Relaxed crystal structures

(CPSF6)(C2PF6)(C2SF6)14 (P1), relaxed in r2SCAN+rVV10:
{"group": "P1", "cell": {"a": 9.21, "b": 11.589, "c": 18.38, "alpha": 81.86, "beta": 104.15, "gamma": 84.65}, "sites": [["P", "1a", 0.4065, 0.8673, 0.2641], ["C", "1a", 0.5845, 0.8109, 0.411], ["C", "1a", 0.5509, 0.8371, 0.332], ["F", "1a", 0.5356, 0.896, 0.4496], ["F", "1a", 0.2788, 0.9735, 0.2536], ["F", "1a", 0.7384, 0.7869, 0.4472], ["F", "1a", 0.5301, 0.7101, 0.443], ["F", "1a", 0.4384, 0.9003, 0.1846], ["F", "1a", 0.2951, 0.7754, 0.2405], ["P", "1a", 0.0877, 0.4359, 0.5305], ["C", "1a", 0.9494, 0.4817, 0.456], ["S", "1a", 0.8659, 0.513, 0.3751], ["F", "1a", 0.0894, 0.504, 0.5951], ["F", "1a", 0.7466, 0.6202, 0.3492], ["F", "1a", 0.2445, 0.4374, 0.5189], ["F", "1a", 0.0914, 0.3104, 0.5678], ["F", "1a", 0.949, 0.5365, 0.3133], ["F", "1a", 0.7689, 0.4256, 0.339], ["C", "1a", 0.579, 0.0704, 0.6524], ["C", "1a", 0.4679, 0.056, 0.5846], ["S", "1a", 0.3888, 0.101, 0.5054], ["F", "1a", 0.5305, 0.1571, 0.6866], ["F", "1a", 0.2626, 0.2132, 0.4781], ["F", "1a", 0.7109, 0.0976, 0.6386], ["F", "1a", 0.6145, 0.9719, 0.705], ["F", "1a", 0.4614, 0.136, 0.4386], ["F", "1a", 0.2832, 0.0222, 0.4637], ["C", "1a", 0.0914, 0.6955, 0.7845], ["C", "1a", -0.022, 0.6796, 0.7178], ["S", "1a", 0.8925, 0.7292, 0.64], ["F", "1a", 0.0481, 0.7848, 0.8176], ["F", "1a", 0.7662, 0.8378, 0.6148], ["F", "1a", 0.2233, 0.7182, 0.7687], ["F", "1a", 0.1255, 0.5985, 0.8386], ["F", "1a", 0.963, 0.7642, 0.5718], ["F", "1a", 0.7902, 0.6472, 0.5983], ["C", "1a", 0.6039, 0.3207, 0.9055], ["C", "1a", 0.493, 0.3071, 0.8367], ["S", "1a", 0.3885, 0.3606, 0.7643], ["F", "1a", 0.556, 0.4084, 0.9385], ["F", "1a", 0.2641, 0.4709, 0.7479], ["F", "1a", 0.736, 0.3453, 0.8914], ["F", "1a", 0.6358, 0.2226, 0.958], ["F", "1a", 0.4331, 0.4, 0.6872], ["F", "1a", 0.2741, 0.2821, 0.7262], ["C", "1a", 0.1046, 0.9475, 0.0317], ["C", "1a", -0.0031, 0.9337, 0.962], ["S", "1a", 0.9002, 0.9841, 0.8869], ["F", "1a", 0.0505, 0.0314, 0.0659], ["F", "1a", 0.7718, 0.0929, 0.8658], ["F", "1a", 0.2352, 0.9783, 0.0187], ["F", "1a", 0.1406, 0.8478, 0.0827], ["F", "1a", 0.9553, 0.0236, 0.8133], ["F", "1a", 0.7936, 0.9027, 0.8474], ["C", "1a", 0.5858, 0.5675, 0.1559], ["C", "1a", 0.5341, 0.589, 0.0736], ["S", "1a", 0.4041, 0.6137, 0.0074], ["F", "1a", 0.5331, 0.6537, 0.1879], ["F", "1a", 0.2726, 0.7194, 0.9868], ["F", "1a", 0.7386, 0.5558, 0.1802], ["F", "1a", 0.5457, 0.4663, 0.1878], ["F", "1a", 0.44, 0.6406, 0.9291], ["F", "1a", 0.2942, 0.523, 0.9813], ["C", "1a", 0.0804, 0.201, 0.2864], ["C", "1a", 0.0264, 0.2299, 0.2043], ["S", "1a", 0.9042, 0.2448, 0.1353], ["F", "1a", 0.0236, 0.2841, 0.3216], ["F", "1a", 0.7652, 0.3451, 0.1104], ["F", "1a", 0.2314, 0.1939, 0.3104], ["F", "1a", 0.0428, 0.0981, 0.3153], ["F", "1a", 0.9477, 0.2743, 0.059], ["F", "1a", 0.8049, 0.1487, 0.1072], ["C", "1a", 0.6578, 0.3615, 0.5291], ["C", "1a", 0.7703, 0.3763, 0.5969], ["S", "1a", 0.8501, 0.3248, 0.6756], ["F", "1a", 0.7097, 0.2803, 0.4924], ["F", "1a", 0.9762, 0.2151, 0.7006], ["F", "1a", 0.5304, 0.3275, 0.5446], ["F", "1a", 0.6153, 0.4621, 0.4786], ["F", "1a", 0.7795, 0.2879, 0.7432], ["F", "1a", 0.9539, 0.4049, 0.7179], ["C", "1a", 0.1501, 0.9852, 0.6599], ["C", "1a", 0.2589, 1.0029, 0.7277], ["S", "1a", 0.3608, 0.9489, 0.8011], ["F", "1a", 0.2005, 0.8976, 0.6274], ["F", "1a", 0.4841, 0.8389, 0.8167], ["F", "1a", 0.018, 0.9589, 0.6735], ["F", "1a", 0.1147, 0.0825, 0.6059], ["F", "1a", 0.3118, 0.9089, 0.8758], ["F", "1a", 0.4731, 0.0273, 0.8395], ["C", "1a", 0.655, 0.6143, 0.779], ["C", "1a", 0.7684, 0.6286, 0.8458], ["S", "1a", 0.854, 0.5841, 0.9241], ["F", "1a", 0.6979, 0.5246, 0.7456], ["F", "1a", 0.9809, 0.4751, 0.9506], ["F", "1a", 0.5227, 0.5919, 0.7942], ["F", "1a", 0.6218, 0.7112, 0.7249], ["F", "1a", 0.786, 0.5514, -0.0066], ["F", "1a", 0.9577, 0.6669, 0.9639], ["C", "1a", 0.1698, 0.2409, 0.9101], ["C", "1a", 0.2819, 0.2515, 0.9782], ["S", "1a", 0.3644, 0.2031, 0.0564], ["F", "1a", 0.2139, 0.1555, 0.8738], ["F", "1a", 0.4914, 0.0952, 0.0817], ["F", "1a", 0.0364, 0.2168, 0.923], ["F", "1a", 0.1378, 0.3416, 0.8586], ["F", "1a", 0.2928, 0.167, 0.1236], ["F", "1a", 0.4668, 0.2846, 0.099], ["C", "1a", 0.6624, 0.8723, 0.0248], ["C", "1a", 0.7864, 0.8271, 0.091], ["S", "1a", 0.8656, 0.8191, 0.1706], ["F", "1a", 0.6637, 0.8096, 0.9677], ["F", "1a", 0.9967, 0.7162, 0.2046], ["F", "1a", 0.5259, 0.8687, 0.0386], ["F", "1a", 0.6669, 0.985, 0.9951], ["F", "1a", 0.7952, 0.7973, 0.2399], ["F", "1a", 0.9632, 0.9124, 0.2041], ["C", "1a", 0.1598, 0.5008, 0.151], ["C", "1a", 0.2146, 0.4714, 0.2335], ["S", "1a", 0.3449, 0.449, 0.2995], ["F", "1a", 0.2091, 0.4167, 0.1156], ["F", "1a", 0.4776, 0.3439, 0.3198], ["F", "1a", 0.0077, 0.5144, 0.1283], ["F", "1a", 0.2029, 0.6018, 0.1224], ["F", "1a", 0.3083, 0.4183, 0.3779], ["F", "1a", 0.4537, 0.5393, 0.3276], ["C", "1a", 0.6658, 0.1168, 0.2794], ["C", "1a", 0.7202, 0.0768, 0.361], ["S", "1a", 0.846, 0.0586, 0.4288], ["F", "1a", 0.7183, 0.0438, 0.2383], ["F", "1a", 0.982, 0.9561, 0.4521], ["F", "1a", 0.5147, 0.1312, 0.2557], ["F", "1a", 0.7088, 0.2236, 0.2582], ["F", "1a", 0.807, 0.0312, 0.5065], ["F", "1a", 0.9538, 0.1529, 0.4574], ["C", "1a", 0.1583, 0.737, 0.4085], ["C", "1a", 0.2117, 0.7083, 0.4914], ["S", "1a", 0.348, 0.6943, 0.5548], ["F", "1a", 0.2101, 0.6515, 0.3746], ["F", "1a", 0.4835, 0.5909, 0.5762], ["F", "1a", 0.0055, 0.7457, 0.386], ["F", "1a", 0.196, 0.8382, 0.379], ["F", "1a", 0.3166, 0.6667, 0.6344], ["F", "1a", 0.4519, 0.789, 0.5774]]}

CrC16S7F48 (P1), relaxed in r2SCAN+rVV10:
{"group": "P1", "cell": {"a": 9.169, "b": 13.488, "c": 9.191, "alpha": 91.88, "beta": 60.87, "gamma": 107.77}, "sites": [["Cr", "1a", 0.8438, 0.416, 0.5743], ["C", "1a", 0.6205, 0.1999, 0.7964], ["C", "1a", 0.732, 0.3044, 0.6933], ["F", "1a", 0.7115, 0.1569, 0.8387], ["F", "1a", 0.0534, 0.4479, 0.542], ["F", "1a", 0.4805, 0.2063, 0.9389], ["F", "1a", 0.5596, 0.1333, 0.7114], ["F", "1a", 0.7416, 0.5021, 0.6845], ["F", "1a", 0.8355, 0.394, 0.3942], ["C", "1a", 0.379, 0.4402, 0.5537], ["C", "1a", 0.4395, 0.5517, 0.497], ["S", "1a", 0.5648, 0.6404, 0.3655], ["F", "1a", 0.4962, 0.4121, 0.5777], ["F", "1a", 0.7684, 0.6905, 0.3036], ["F", "1a", 0.2258, 0.4101, 0.7011], ["F", "1a", 0.3516, 0.3797, 0.4432], ["F", "1a", 0.5328, 0.7473, 0.4012], ["F", "1a", 0.5947, 0.6513, 0.1826], ["C", "1a", 0.8771, 0.9466, 0.0596], ["C", "1a", 0.9546, 0.0286, 0.9198], ["S", "1a", 0.0543, 0.1391, 0.851], ["F", "1a", 0.9985, 0.9301, 0.09], ["F", "1a", 0.2529, 0.1975, 0.8005], ["F", "1a", 0.7567, 0.9686, 0.2054], ["F", "1a", 0.792, 0.8539, 0.0325], ["F", "1a", 0.9943, 0.2347, 0.9284], ["F", "1a", 0.086, 0.1729, 0.6758], ["C", "1a", 0.1299, 0.7001, 0.3144], ["C", "1a", 0.199, 0.7853, 0.1818], ["S", "1a", 0.3181, 0.8923, 0.1061], ["F", "1a", 0.2585, 0.6788, 0.3263], ["F", "1a", 0.5187, 0.9393, 0.0567], ["F", "1a", 0.0203, 0.7197, 0.4676], ["F", "1a", 0.0352, 0.6092, 0.2894], ["F", "1a", 0.2785, -0.0051, 0.1753], ["F", "1a", 0.3556, 0.9279, 0.9292], ["C", "1a", 0.5139, 0.6881, 0.8143], ["C", "1a", 0.3852, 0.5849, 0.8944], ["S", "1a", 0.2994, 0.4865, 0.0057], ["F", "1a", 0.447, 0.7488, 0.7658], ["F", "1a", 0.102, 0.4263, 0.0629], ["F", "1a", 0.6614, 0.6855, 0.6752], ["F", "1a", 0.5661, 0.7413, 0.917], ["F", "1a", 0.353, 0.3854, 0.9555], ["F", "1a", 0.2718, 0.4711, 0.1871], ["C", "1a", 0.7421, 0.4296, 0.0659], ["C", "1a", 0.6876, 0.3205, 0.1321], ["S", "1a", 0.562, 0.2309, 0.2615], ["F", "1a", 0.6167, 0.4517, 0.0488], ["F", "1a", 0.3587, 0.1803, 0.3224], ["F", "1a", 0.8887, 0.4551, 0.9122], ["F", "1a", 0.7806, 0.4973, 0.1636], ["F", "1a", 0.5959, 0.1245, 0.2247], ["F", "1a", 0.5314, 0.219, 0.4442], ["C", "1a", 1.0032, 0.1757, 0.3118], ["C", "1a", 0.9284, 0.0881, 0.4423], ["S", "1a", 0.8026, 0.9827, 0.5182], ["F", "1a", 0.8795, 0.1954, 0.2886], ["F", "1a", 0.6044, 0.941, 0.5606], ["F", "1a", 0.1239, 0.1601, 0.1604], ["F", "1a", 0.0862, 0.2653, 0.3486], ["F", "1a", 0.8376, 0.8788, 0.4529], ["F", "1a", 0.7564, 0.9467, 0.6984], ["C", "1a", 0.2414, 0.9258, 0.5692], ["C", "1a", 0.1685, 0.845, 0.709], ["S", "1a", 0.0745, 0.7341, 0.7775], ["F", "1a", 0.1171, 0.9417, 0.5429], ["F", "1a", 0.8753, 0.6734, 0.8339], ["F", "1a", 0.3594, 0.9037, 0.4217], ["F", "1a", 0.3285, 0.0195, 0.5931], ["F", "1a", 0.1368, 0.6398, 0.6967], ["F", "1a", 0.0513, 0.7014, 0.9493]]}
